Relaxed surfaces of MgNi2In (Fm-3m)

Miller indices refer to the conventional cell with roughly a = 6.1 Å. A slab's termination, or an adsorbate's site, needn't be the most stable one. Unless it was free, the lattice is the bulk crystal's, which may come from another functional.

A (211) slab (7 In, 7 Mg and 14 Ni atoms), relaxed in RPBE:
28
Lattice="4.4266 0 0 0 10.8428 0 0 0 22.007" pbc="T T F"
In 0 1.782 7.161
Mg 0 7.112 7.158
Ni 0 4.47 7.483
Ni 0 10.05 7.509
In 2.213 8.946 8.281
Ni 2.213 0.76 8.427
Mg 2.213 3.562 8.385
Ni 2.213 6.221 8.448
Ni 0 8.198 9.612
Ni 0 2.753 9.688
Mg 0 0.053 9.826
In 0 5.482 9.83
In 2.213 1.807 11.004
Ni 2.213 4.534 11.03
Mg 2.213 7.229 11.004
Ni 2.213 9.923 10.977
Mg 0 3.561 12.181
In 0 8.975 12.177
Ni 0 0.861 12.319
Ni 0 6.259 12.395
Mg 2.213 0.053 13.622
Ni 2.213 2.854 13.58
Ni 2.213 8.237 13.559
In 2.213 5.511 13.726
Ni 0 4.407 14.498
Ni 0 9.987 14.524
In 0 1.833 14.846
Mg 0 7.345 14.849

A (211) slab with Cl added as an adsorbate (1 Cl, 14 In, 14 Mg and 28 Ni atoms), relaxed in RPBE with the first 32 atoms held:
57
Lattice="8.8531 0 0 0 10.8428 0 0 0 22.007" pbc="T T F"
In 0 1.782 5.911
In 4.427 1.782 5.911
Mg 0 7.112 5.908
Mg 4.427 7.112 5.908
Ni 0 4.47 6.233
Ni 4.427 4.47 6.233
Ni 0 10.05 6.259
Ni 4.427 10.05 6.259
In 2.213 8.946 7.031
In 6.64 8.946 7.031
Mg 2.213 3.562 7.135
Mg 6.64 3.562 7.135
Ni 2.213 0.76 7.177
Ni 6.64 0.76 7.177
Ni 2.213 6.221 7.198
Ni 6.64 6.221 7.198
Ni 0 2.753 8.438
Ni 4.427 2.753 8.438
Ni 0 8.198 8.362
Ni 4.427 8.198 8.362
Mg 0 0.053 8.576
Mg 4.427 0.053 8.576
In 0 5.482 8.58
In 4.427 5.482 8.58
Ni 2.213 9.923 9.727
Ni 6.64 9.923 9.727
In 2.213 1.807 9.754
In 6.64 1.807 9.754
Ni 2.213 4.534 9.78
Ni 6.64 4.534 9.78
Mg 2.213 7.229 9.754
Mg 6.64 7.229 9.754
Mg 0 3.588 10.941
Mg 4.427 3.57 10.929
In 4.427 8.995 10.902
In 0 9.023 10.995
Ni 0 0.868 11.134
Ni 4.427 0.88 11.071
Ni 4.427 6.267 11.132
Ni 0 6.333 11.2
Ni 2.255 8.19 12.202
Ni 6.598 8.19 12.202
Ni 2.228 2.862 12.326
Ni 6.625 2.862 12.326
Mg 2.206 0.054 12.36
Mg 6.647 0.054 12.36
In 2.222 5.51 12.477
In 6.631 5.51 12.477
Ni 4.427 9.999 13.243
Ni 4.427 4.398 13.256
Ni 0 4.474 13.259
Ni 0 10.127 13.409
In 4.427 1.826 13.607
In 0 1.924 13.618
Mg 4.427 7.353 13.582
Mg 0 7.366 13.679
Cl 0 9.048 15.394

A (211) slab with Cl added as an adsorbate (1 Cl, 14 In, 14 Mg and 28 Ni atoms), relaxed in RPBE with the first 32 atoms held:
57
Lattice="8.8531 0 0 0 10.8428 0 0 0 22.007" pbc="T T F"
In 0 1.782 5.911
In 4.427 1.782 5.911
Mg 0 7.112 5.908
Mg 4.427 7.112 5.908
Ni 0 4.47 6.233
Ni 4.427 4.47 6.233
Ni 0 10.05 6.259
Ni 4.427 10.05 6.259
In 2.213 8.946 7.031
In 6.64 8.946 7.031
Mg 2.213 3.562 7.135
Mg 6.64 3.562 7.135
Ni 2.213 0.76 7.177
Ni 6.64 0.76 7.177
Ni 2.213 6.221 7.198
Ni 6.64 6.221 7.198
Ni 0 2.753 8.438
Ni 4.427 2.753 8.438
Ni 0 8.198 8.362
Ni 4.427 8.198 8.362
Mg 0 0.053 8.576
Mg 4.427 0.053 8.576
In 0 5.482 8.58
In 4.427 5.482 8.58
Ni 2.213 9.923 9.727
Ni 6.64 9.923 9.727
In 2.213 1.807 9.754
In 6.64 1.807 9.754
Ni 2.213 4.534 9.78
Ni 6.64 4.534 9.78
Mg 2.213 7.229 9.754
Mg 6.64 7.229 9.754
Mg 0.002 3.562 10.932
Mg 4.425 3.562 10.932
In 4.456 8.969 10.966
In 8.823 8.969 10.966
Ni 0.1 0.85 11.093
Ni 4.326 0.85 11.093
Ni 0.063 6.288 11.248
Ni 4.363 6.288 11.248
Ni 2.213 8.042 12.07
Mg 6.64 0.235 12.239
Ni 2.213 2.673 12.304
Ni 6.64 3.003 12.365
In 2.213 5.309 12.452
In 6.64 5.691 12.529
Mg 2.213 10.711 12.503
Ni 6.64 8.41 12.582
Ni 4.512 4.407 13.249
Ni 8.767 4.407 13.249
Ni 4.653 10.023 13.291
Ni 8.627 10.023 13.291
In 4.448 1.841 13.622
In 8.831 1.841 13.622
Mg 0.268 7.387 13.813
Mg 4.158 7.387 13.813
Cl 2.213 7.372 15.459

A (211) slab with OH added as an adsorbate (1 H, 14 In, 14 Mg, 28 Ni and 1 O atoms), relaxed in RPBE with the first 32 atoms held:
58
Lattice="8.8531 0 0 0 10.8428 0 0 0 22.007" pbc="T T F"
In 0 1.782 5.911
In 4.427 1.782 5.911
Mg 0 7.112 5.908
Mg 4.427 7.112 5.908
Ni 0 4.47 6.233
Ni 4.427 4.47 6.233
Ni 0 10.05 6.259
Ni 4.427 10.05 6.259
In 2.213 8.946 7.031
In 6.64 8.946 7.031
Mg 2.213 3.562 7.135
Mg 6.64 3.562 7.135
Ni 2.213 0.76 7.177
Ni 6.64 0.76 7.177
Ni 2.213 6.221 7.198
Ni 6.64 6.221 7.198
Ni 0 2.753 8.438
Ni 4.427 2.753 8.438
Ni 0 8.198 8.362
Ni 4.427 8.198 8.362
Mg 0 0.053 8.576
Mg 4.427 0.053 8.576
In 0 5.482 8.58
In 4.427 5.482 8.58
Ni 2.213 9.923 9.727
Ni 6.64 9.923 9.727
In 2.213 1.807 9.754
In 6.64 1.807 9.754
Ni 2.213 4.534 9.78
Ni 6.64 4.534 9.78
Mg 2.213 7.229 9.754
Mg 6.64 7.229 9.754
Mg -0.001 3.57 10.928
Mg 4.427 3.592 10.942
In 8.848 8.996 10.899
In 4.424 9.026 10.993
Ni 4.445 0.871 11.132
Ni 8.848 0.882 11.069
Ni 8.845 6.263 11.129
Ni 4.433 6.346 11.213
Ni 2.154 8.215 12.205
Ni 6.673 8.173 12.184
Mg 2.23 0.079 12.347
Ni 2.197 2.886 12.332
Ni 6.655 2.853 12.327
Mg 6.64 0.038 12.374
In 2.206 5.534 12.478
In 6.648 5.499 12.484
Ni 0.034 9.997 13.243
Ni 0.01 4.398 13.254
Ni 4.417 4.471 13.262
Ni 4.417 10.124 13.409
In 0.004 1.823 13.61
In 4.426 1.918 13.619
Mg 8.836 7.355 13.576
Mg 4.45 7.368 13.713
O 4.37 8.908 14.939
H 3.62 9.122 15.514

A (211) slab with OH added as an adsorbate (1 H, 14 In, 14 Mg, 28 Ni and 1 O atoms), relaxed in RPBE with the first 32 atoms held:
58
Lattice="8.8531 0 0 0 10.8428 0 0 0 22.007" pbc="T T F"
In 0 1.782 5.911
In 4.427 1.782 5.911
Mg 0 7.112 5.908
Mg 4.427 7.112 5.908
Ni 0 4.47 6.233
Ni 4.427 4.47 6.233
Ni 0 10.05 6.259
Ni 4.427 10.05 6.259
In 2.213 8.946 7.031
In 6.64 8.946 7.031
Mg 2.213 3.562 7.135
Mg 6.64 3.562 7.135
Ni 2.213 0.76 7.177
Ni 6.64 0.76 7.177
Ni 2.213 6.221 7.198
Ni 6.64 6.221 7.198
Ni 0 2.753 8.438
Ni 4.427 2.753 8.438
Ni 0 8.198 8.362
Ni 4.427 8.198 8.362
Mg 0 0.053 8.576
Mg 4.427 0.053 8.576
In 0 5.482 8.58
In 4.427 5.482 8.58
Ni 2.213 9.923 9.727
Ni 6.64 9.923 9.727
In 2.213 1.807 9.754
In 6.64 1.807 9.754
Ni 2.213 4.534 9.78
Ni 6.64 4.534 9.78
Mg 2.213 7.229 9.754
Mg 6.64 7.229 9.754
Mg 4.429 3.569 10.937
Mg 8.851 3.569 10.937
In 4.471 8.976 10.973
In 8.809 8.976 10.973
Ni 0.097 0.858 11.089
Ni 4.33 0.858 11.089
Ni 0.06 6.306 11.274
Ni 4.367 6.306 11.274
Ni 2.213 8.075 12.02
Mg 6.64 0.245 12.245
Ni 2.213 2.659 12.299
Ni 6.64 3.021 12.378
In 2.213 5.292 12.422
Mg 2.213 10.716 12.508
In 6.64 5.718 12.565
Ni 6.64 8.427 12.621
Ni 4.509 4.415 13.257
Ni 8.771 4.415 13.257
Ni 4.658 10.012 13.306
Ni 8.622 10.012 13.306
In 4.448 1.84 13.624
In 8.832 1.84 13.624
Mg 0.471 7.406 13.889
Mg 3.955 7.406 13.889
O 2.213 7.429 15.01
H 2.213 8.028 15.776
